Relaxed structures: Ama2 Sr2SnS4(100) on P42/mnm MnO2(100)

2 cells of Sr2SnS4(100) on 6 of MnO2(100), with [001] along [01-2]; the film is strained by +4.0% and −3.7% in the plane and +0.2% along its normal. The learned potential PET-MAD placed the film on the substrate, for up to three pairs of terminations. DFT then relaxed up to 6 Å on each side of the interface, with the rest of the substrate held and the rest of the film rigid, and the same atoms of each slab alone.

The interface (60 Mn, 120 O, 32 S, 8 Sn and 16 Sr atoms), relaxed in r2SCAN+rVV10:
236
Lattice="5.7249 4.3807 0 -5.7249 8.7615 0 0 0 57.6" pbc="T T F"
O -0.002 2.79 7.134
O 2.86 2.79 7.134
O -2.865 7.171 7.134
O -0.003 7.171 7.134
O 2.86 7.171 7.134
O -0.002 11.552 7.134
Mn -1.433 2.264 8.108
Mn 1.429 2.264 8.108
Mn -4.296 6.645 8.108
Mn -1.433 6.645 8.108
Mn 1.429 6.645 8.108
Mn -1.433 11.026 8.108
O 0.002 1.186 8.879
O -2.861 5.567 8.879
O 0.002 5.567 8.879
O 2.864 5.567 8.879
O -2.861 9.948 8.879
O 0.002 9.948 8.879
O -1.432 3.455 9.503
O 1.431 3.455 9.503
O 4.293 3.455 9.503
O -4.294 7.836 9.503
O -1.432 7.836 9.503
O 1.431 7.836 9.503
Mn 0 4.377 10.315
Mn 2.862 4.377 10.315
Mn -2.862 8.757 10.315
Mn 0 8.757 10.315
Mn 2.863 8.758 10.315
Mn 0 13.138 10.315
O -1.431 5.233 11.162
O 1.432 5.233 11.162
O 4.294 5.233 11.162
O -4.293 9.613 11.162
O -1.431 9.613 11.162
O 1.432 9.613 11.162
O 0 3.041 11.673
O 2.862 3.041 11.673
O -2.863 7.422 11.673
O 0 7.422 11.673
O 2.862 7.422 11.673
O 0 11.803 11.673
Mn -1.431 2.19 12.528
Mn 1.431 2.19 12.528
Mn -4.294 6.571 12.528
Mn -1.431 6.571 12.528
Mn 1.431 6.571 12.528
Mn -1.431 10.952 12.528
O 0 1.333 13.385
O -2.863 5.714 13.385
O 0 5.714 13.385
O 2.863 5.714 13.385
O -2.862 10.095 13.385
O 0 10.095 13.385
O -1.431 3.524 13.862
O 1.431 3.524 13.862
O 4.294 3.524 13.862
O -4.294 7.905 13.862
O -1.431 7.905 13.862
O 1.431 7.905 13.862
Mn 0 0 14.719
Mn -2.862 4.381 14.719
Mn 0 4.381 14.719
Mn 2.863 4.381 14.719
Mn -2.862 8.761 14.719
Mn 0 8.761 14.719
O -1.431 5.238 15.575
O 1.431 5.238 15.575
O 4.294 5.238 15.575
O -4.294 9.618 15.575
O -1.431 9.618 15.575
O 1.431 9.618 15.575
O 0 3.047 16.052
O 2.863 3.047 16.052
O -2.862 7.428 16.052
O 0 7.428 16.052
O 2.862 7.428 16.052
O 0 11.809 16.052
Mn -1.431 2.19 16.909
Mn 1.431 2.19 16.909
Mn -4.294 6.571 16.909
Mn -1.431 6.571 16.909
Mn 1.431 6.571 16.909
Mn -1.431 10.952 16.909
O 0 1.333 17.766
O -2.863 5.714 17.766
O 0 5.714 17.766
O 2.863 5.714 17.766
O -2.862 10.095 17.766
O 0 10.095 17.766
O -1.431 3.524 18.242
O 1.431 3.524 18.242
O 4.294 3.524 18.242
O -4.294 7.905 18.242
O -1.431 7.905 18.242
O 1.431 7.905 18.242
Mn 0 0 19.099
Mn -2.862 4.381 19.099
Mn 0 4.381 19.099
Mn 2.863 4.381 19.099
Mn -2.862 8.761 19.099
Mn 0 8.761 19.099
O -1.431 5.238 19.956
O 1.431 5.238 19.956
O 4.294 5.238 19.956
O -4.294 9.618 19.956
O -1.431 9.618 19.956
O 1.431 9.618 19.956
O 0 3.047 20.433
O 2.863 3.047 20.433
O -2.862 7.428 20.433
O 0 7.428 20.433
O 2.862 7.428 20.433
O 0 11.809 20.433
Mn -1.431 2.19 21.29
Mn 1.431 2.19 21.29
Mn -4.294 6.571 21.29
Mn -1.431 6.571 21.29
Mn 1.431 6.571 21.29
Mn -1.431 10.952 21.29
O 0 1.333 22.146
O -2.863 5.714 22.146
O 0 5.714 22.146
O 2.863 5.714 22.146
O -2.862 10.095 22.146
O 0 10.095 22.146
O -1.431 3.524 22.623
O 1.431 3.524 22.623
O 4.294 3.524 22.623
O -4.294 7.905 22.623
O -1.431 7.905 22.623
O 1.431 7.905 22.623
Mn 0 0 23.48
Mn -2.862 4.381 23.48
Mn 0 4.381 23.48
Mn 2.863 4.381 23.48
Mn -2.862 8.761 23.48
Mn 0 8.761 23.48
O -1.437 5.235 24.326
O 1.428 5.234 24.325
O 4.289 5.237 24.316
O -4.295 9.621 24.314
O -1.429 9.624 24.322
O 1.433 9.62 24.325
O -0.003 3.045 24.841
O 2.863 3.049 24.838
O -0.008 7.437 24.848
O 2.852 7.428 24.844
O -2.867 7.454 24.845
O -0.004 11.825 24.848
Mn 1.435 2.181 25.662
Mn -4.272 6.577 25.692
Mn -1.472 6.574 25.695
Mn 1.407 6.581 25.672
Mn 4.285 6.563 25.662
Mn -1.424 10.959 25.672
O -0.001 1.267 26.489
O -2.873 5.699 26.511
O -0.017 5.653 26.508
O 2.852 5.659 26.511
O -2.864 10.036 26.498
O -0.005 10.055 26.518
O -1.431 3.37 27.058
O 1.444 3.392 27.055
O 4.283 3.413 27.084
O -4.298 7.788 27.103
O -1.446 7.783 27.105
O 1.395 7.756 27.087
Mn -0.008 4.37 27.745
Mn 0.012 0.071 27.822
Mn 2.883 4.431 27.81
Mn -2.863 8.834 27.836
Mn -0.012 8.831 27.833
Mn 2.831 8.682 27.91
O 1.386 4.989 28.799
O 4.277 5.057 28.764
O -4.314 9.47 28.757
O -1.448 9.455 28.77
O -1.343 4.871 28.882
O 1.362 9.269 28.9
Sr -0.043 5.57 30.758
S -2.498 7.07 31.392
S 2.785 5.079 31.691
S -5.049 9.057 33.083
S -0.902 3.816 33.236
S 0.858 6.953 33.227
Sn -1.402 8.024 33.249
S -0.908 10.357 33.274
Sn 4.355 5.83 33.373
Sr 2.048 9.591 33.357
Sr 2.112 2.76 33.598
S -2.392 7.135 35.27
S 3.316 4.961 35.363
Sr 0.131 5.454 35.721
Sr 0.144 12.033 35.706
S 0.726 2.364 36.321
S 0.73 8.96 36.316
Sn 1.85 3.188 38.276
S -1.559 4.922 38.277
S 1.559 5.613 38.277
Sr 4.316 6.164 38.282
S -4.166 7.803 38.277
Sr -1.409 8.354 38.282
Sn 1.85 9.76 38.276
S -1.559 11.493 38.277
S 0.735 2.386 40.244
S 0.735 8.957 40.244
Sr 0.112 5.423 40.813
Sr 0.112 11.994 40.813
S 3.29 4.92 41.341
S -2.435 7.11 41.341
Sr 2.076 2.9 43.28
S -0.927 3.826 43.282
Sn 4.36 5.831 43.285
S 0.784 6.903 43.284
Sn -1.365 8.021 43.285
S -4.941 9.093 43.284
Sr 2.076 9.471 43.28
S -0.927 10.398 43.282
S 3.287 4.918 45.224
S -2.438 7.108 45.224
Sr 0.135 12.053 45.742
Sr 0.173 5.503 45.809
S 0.592 2.615 46.093
S 1.266 8.427 46.55
Sr 3.809 6.773 47.62
S -1.798 10.762 47.601
Sn 1.712 2.762 48.222
S -4.095 7.805 48.22
Sr -1.19 8.078 48.309
S -1.393 5.154 48.51
Sn 1.946 9.823 48.465
S 2.288 4.877 49.132
S 0.163 1.805 49.738
Sr -0.711 12.181 49.894
S 0.546 9.347 50.322

The strained slab of Ama2 Sr2SnS4(100) alone (32 S, 8 Sn and 16 Sr atoms), relaxed in r2SCAN+rVV10:
56
Lattice="5.7249 4.3807 0 -5.7249 8.7615 0 0 0 33.6" pbc="T T F"
Sr -0.007 5.306 7.208
S -2.45 6.863 7.445
S 2.8 4.611 7.477
S -5.112 8.932 9.107
Sn 4.177 5.551 9.197
S -1.087 3.584 9.261
Sn -1.468 7.954 9.337
S -1.008 10.284 9.282
S 0.745 6.931 9.353
Sr 1.948 9.534 9.51
Sr 2.011 2.623 9.654
S 3.203 4.858 11.302
S -2.497 7.092 11.343
Sr 0.037 12.009 11.747
Sr 0.039 5.369 11.772
S 0.616 2.317 12.373
S 0.632 8.932 12.365
Sn 1.754 3.155 14.319
S -1.655 4.889 14.32
S 1.463 5.58 14.32
Sr 4.221 6.131 14.324
S -4.262 7.77 14.32
Sr -1.504 8.321 14.324
Sn 1.754 9.727 14.319
S -1.655 11.46 14.32
S 0.64 2.353 16.286
S 0.64 8.924 16.286
Sr 0.016 5.39 16.855
Sr 0.016 11.961 16.855
S 3.194 4.887 17.384
S -2.531 7.077 17.384
Sr 1.981 2.866 19.322
S -1.023 3.793 19.324
Sn 4.264 5.798 19.327
S 0.689 6.87 19.326
Sn -1.461 7.988 19.327
S -5.036 9.06 19.326
Sr 1.981 9.438 19.322
S -1.023 10.364 19.324
S 3.191 4.885 21.266
S -2.533 7.075 21.266
Sr 0.04 12.02 21.785
Sr 0.077 5.469 21.851
S 0.497 2.582 22.135
S 1.171 8.394 22.592
S -1.894 10.729 23.644
Sr 3.713 6.739 23.663
Sn 1.617 2.728 24.264
S -4.19 7.772 24.262
Sr -1.285 8.044 24.352
Sn 1.851 9.79 24.508
S -1.488 5.121 24.552
S 2.192 4.844 25.174
S 0.067 1.772 25.78
Sr -0.806 12.148 25.936
S 0.45 9.314 26.364
